Relaxed surfaces of GaAlSb2 (I-42d)

Miller indices refer to the conventional cell with roughly a = 6.1 Å, c = 12.3 Å. A slab's termination, or an adsorbate's site, needn't be the most stable one. Unless it was free, the lattice is the bulk crystal's, which may come from another functional.

A (001) slab (12 Al, 12 Ga and 24 Sb atoms), relaxed in r2SCAN+rVV10:
48
Lattice="6.1411 0 0 0 12.2822 0 0 0 32.6214" pbc="T T F"
Sb 0.864 4.916 7.049
Sb 4.926 6.967 7.034
Ga 2.903 5.946 8.564
Al 6.03 3.161 8.851
Al 5.74 8.605 8.93
Ga 4.11 1.138 8.954
Sb 4.586 10.809 9.966
Sb 1.634 1.54 10.092
Sb 1.678 7.667 10.213
Sb 4.395 4.602 10.339
Al 0.085 12.204 11.6
Al 6.129 6.155 11.687
Ga 3.119 9.328 11.694
Ga 2.967 3.027 11.854
Sb 4.655 1.487 13.196
Sb 4.62 7.733 13.224
Sb 1.445 4.598 13.3
Sb 1.554 10.753 13.262
Al 3.05 6.16 14.743
Al 3.112 0.006 14.773
Ga 6.086 3.048 14.809
Ga 0.022 9.21 14.785
Sb 1.538 1.534 16.299
Sb 4.553 4.606 16.311
Sb 1.538 7.678 16.323
Sb 4.638 10.747 16.311
Ga 0.022 0.001 17.836
Ga 6.086 6.163 17.812
Al 3.112 9.205 17.848
Al 3.05 3.052 17.879
Sb 1.445 4.613 19.321
Sb 4.62 1.478 19.398
Sb 4.655 7.724 19.425
Sb 1.554 10.741 19.359
Ga 2.967 6.185 20.767
Al 6.129 3.057 20.934
Ga 3.119 12.166 20.928
Al 0.085 9.29 21.022
Sb 4.395 4.61 22.282
Sb 1.678 1.544 22.409
Sb 1.634 7.672 22.53
Sb 4.586 10.685 22.656
Al 5.74 0.606 23.691
Ga 4.11 8.073 23.668
Al 6.03 6.05 23.771
Ga 2.903 3.266 24.057
Sb 4.926 2.245 25.587
Sb 0.864 4.295 25.573

A (110) slab (10 Al, 10 Ga and 20 Sb atoms), relaxed in r2SCAN+rVV10 with the first 16 atoms held:
40
Lattice="7.499 0 0 -2.4699 7.0806 0 0 0 33.8417" pbc="T T F"
Al 3.75 0 13.664
Sb 3.767 2.664 13.674
Ga -1.235 3.54 13.664
Sb -1.23 6.187 13.654
Al 0 0 15.835
Sb 0.017 2.664 15.825
Ga 2.515 3.54 15.835
Sb 2.52 6.187 15.846
Ga 3.75 0 18.006
Sb 3.755 2.647 17.996
Al -1.235 3.54 18.006
Sb -1.218 6.204 18.017
Ga 0 0 20.178
Sb 0.005 2.647 20.188
Al 2.515 3.54 20.178
Sb 2.532 6.204 20.167
Sb -0.143 2.781 6.864
Sb 2.34 6.316 6.894
Al 7.117 0.275 7.671
Ga 2.14 3.809 7.657
Al -1.203 3.514 9.219
Ga 1.302 7.069 9.24
Sb 3.774 2.642 9.338
Sb -1.203 6.185 9.355
Ga 7.487 0.006 11.51
Sb -0.012 2.659 11.474
Al 2.505 3.548 11.511
Sb 2.514 6.215 11.461
Al 3.74 0.008 22.33
Ga 6.252 3.546 22.332
Sb 3.749 2.675 22.381
Sb -1.247 6.199 22.367
Sb 0.032 2.644 24.486
Sb 2.539 6.182 24.503
Ga 2.536 3.528 24.602
Al -2.438 7.054 24.623
Ga 3.375 0.268 26.184
Al 5.883 3.816 26.171
Sb 3.575 2.775 26.948
Sb -1.378 6.322 26.977

A (102) slab (16 Al, 16 Ga and 32 Sb atoms), relaxed in r2SCAN+rVV10 with the first 16 atoms held:
64
Lattice="6.1411 0 0 0 17.3311 0 0 0 29.4653" pbc="T T F"
Sb 4.591 2.147 13.649
Al 0 4.313 13.649
Sb 4.606 6.49 13.639
Ga 0 8.646 13.649
Sb 4.621 10.813 13.649
Ga 0 12.979 13.649
Al 0 17.312 13.649
Sb 4.606 15.135 13.66
Ga 3.071 2.137 15.816
Sb 1.535 4.293 15.826
Al 3.071 6.47 15.816
Sb 1.521 8.637 15.816
Al 3.071 10.803 15.816
Sb 1.535 12.98 15.805
Ga 3.071 15.136 15.816
Sb 1.55 17.302 15.816
Sb 1.338 4.326 6.866
Sb 1.349 8.644 6.878
Sb 1.313 12.965 6.887
Sb 1.29 17.312 6.872
Al 2.596 15.15 7.648
Al 2.593 2.14 7.658
Ga 2.607 6.48 7.672
Ga 2.607 10.814 7.662
Al 0.038 4.304 9.212
Al 0.029 8.644 9.216
Ga 0.024 12.984 9.23
Ga 0.029 17.31 9.229
Sb 4.621 2.136 9.341
Sb 4.62 6.473 9.344
Sb 4.625 10.821 9.331
Sb 4.626 15.147 9.329
Ga 3.055 2.146 11.498
Sb 1.524 4.311 11.454
Ga 3.055 6.478 11.5
Sb 1.511 8.635 11.462
Al 3.059 10.809 11.5
Sb 1.501 12.977 11.458
Al 3.058 15.143 11.498
Sb 1.512 17.319 11.45
Sb 4.581 2.148 18.004
Ga 6.126 4.306 17.965
Sb 4.595 6.472 18.011
Ga 6.126 8.638 17.967
Sb 4.583 10.796 18.015
Al 6.129 12.972 17.967
Sb 4.571 15.138 18.007
Al 6.13 17.306 17.966
Sb 1.549 4.31 20.121
Sb 1.55 8.647 20.125
Sb 1.556 12.968 20.136
Sb 1.554 17.294 20.134
Al 3.099 2.14 20.25
Ga 3.099 10.804 20.236
Ga 3.095 15.131 20.235
Al 3.108 6.479 20.253
Ga 5.677 4.303 21.793
Al 5.663 8.644 21.807
Al 5.666 12.965 21.817
Ga 5.678 17.301 21.803
Sb 4.419 2.14 22.587
Sb 4.408 6.458 22.6
Sb 4.361 10.802 22.593
Sb 4.383 15.15 22.578
